Relaxed point defects in Mg2TiO4 (P4122)

Each is one defect in a periodic cell, named by the atoms that it adds and removes. Nearby atoms may have rearranged, and its site needn't be the most stable one. Unless it was free, the lattice is the bulk crystal's, which may come from another functional.

One O vacancy (Mg32O63Ti16), relaxed in r2SCAN:
111
Lattice="5.9779 5.9779 -8.3959 5.9779 -5.9779 -8.3959 -5.9779 -5.9779 -8.3959" pbc="T T T"
O 4.404 -6.138 -21.029
Mg 4.469 -4.477 -19.956
O 2.887 -7.541 -19.044
O 6.132 -4.409 -18.89
Ti 7.388 -2.987 -18.911
O 6.13 -1.571 -18.93
O 2.88 -4.417 -18.774
Mg 4.466 -1.505 -17.868
Mg 10.441 -1.512 -17.862
O 1.561 -9.07 -16.959
O 1.549 -3.094 -16.953
O 7.53 -3.097 -16.949
O 1.565 -5.824 -16.832
O 4.398 -5.823 -16.798
Ti 2.984 -4.57 -16.815
Mg 5.97 -4.497 -16.817
O 4.414 -3.087 -16.676
Mg 1.511 -7.492 -15.763
Mg 1.492 -1.518 -15.757
Mg 7.487 -1.515 -15.763
O 3.085 -4.414 -14.855
O -0.159 -10.385 -14.731
Ti -1.415 -8.97 -14.709
O -0.162 -7.551 -14.695
Mg 4.483 -5.981 -14.718
O -0.164 -4.411 -14.73
O 5.812 -4.407 -14.735
Ti -1.421 -2.992 -14.712
Ti 4.559 -2.989 -14.72
O -0.166 -1.576 -14.686
O 5.815 -1.564 -14.703
Mg 4.49 0.004 -14.729
Mg 10.47 -0.003 -14.712
O 3.082 -7.524 -14.57
O 9.065 -1.562 -14.57
O 3.087 -1.548 -14.581
Mg 1.503 -4.476 -13.663
Mg 7.478 -4.472 -13.664
Mg 1.516 1.509 -13.674
Mg 7.488 1.507 -13.67
O -1.566 -8.869 -12.753
O 4.416 -2.881 -12.759
O -1.564 -2.89 -12.75
Mg -0.003 -7.464 -12.614
Ti 2.988 -7.398 -12.618
O -1.578 -6.14 -12.632
O 1.563 -6.137 -12.591
O 4.408 -6.138 -12.637
Mg -0.007 -1.488 -12.607
Mg 5.976 -1.48 -12.623
Ti 2.986 -1.408 -12.622
Ti 8.969 -1.417 -12.607
O 1.565 -0.157 -12.597
O 7.546 -0.157 -12.597
O 4.406 -0.149 -12.646
O 1.55 -8.869 -12.475
O 1.556 -2.885 -12.479
O 7.53 -2.888 -12.476
Mg -1.502 -4.473 -11.564
Mg 4.473 -4.47 -11.574
Mg 4.461 1.497 -11.546
O -3.1 -7.535 -10.655
O 2.885 -1.554 -10.66
O 2.874 -7.536 -10.646
Mg 1.49 -5.983 -10.521
O 0.163 -4.411 -10.496
O 6.136 -4.408 -10.5
Ti 1.419 -2.988 -10.522
Ti 7.383 -2.978 -10.518
O 0.148 -1.584 -10.52
O 6.129 -1.566 -10.538
Mg 1.472 -0.002 -10.513
Mg 7.462 0.001 -10.517
O 6.131 1.566 -10.493
Ti 7.384 2.986 -10.512
O 6.128 4.404 -10.535
O -3.078 -4.413 -10.368
O 2.894 -4.42 -10.38
O 2.878 1.552 -10.37
Mg 4.465 -1.508 -9.464
Mg -1.52 -1.574 -9.401
O 1.56 -3.099 -8.561
O -4.443 -5.834 -8.422
O -1.561 -5.794 -8.417
O 1.582 -5.831 -8.44
O 4.409 -5.824 -8.397
Ti -3.006 -4.581 -8.434
Ti 2.999 -4.567 -8.423
Mg 0.034 -4.526 -8.429
Mg 5.973 -4.495 -8.417
O 1.563 0.154 -8.433
O 4.401 0.156 -8.396
Ti 2.979 1.41 -8.413
Mg 5.972 1.48 -8.413
O 4.42 -3.093 -8.278
O 4.414 2.885 -8.274
Mg 1.501 -1.516 -7.374
O -2.869 -4.399 -6.479
O 3.091 -4.423 -6.461
O 3.084 1.554 -6.454
O -0.153 -4.391 -6.378
Ti -1.41 -3.001 -6.281
O -0.171 -1.579 -6.322
Mg 4.487 -0.003 -6.317
O 3.083 -1.562 -6.178
O -1.588 -2.887 -4.318
Mg -0.008 -1.485 -4.213
Ti 2.982 -1.416 -4.22
O 1.561 -0.16 -4.199
O 1.545 -2.889 -4.082
Mg 1.472 -0.005 -2.117
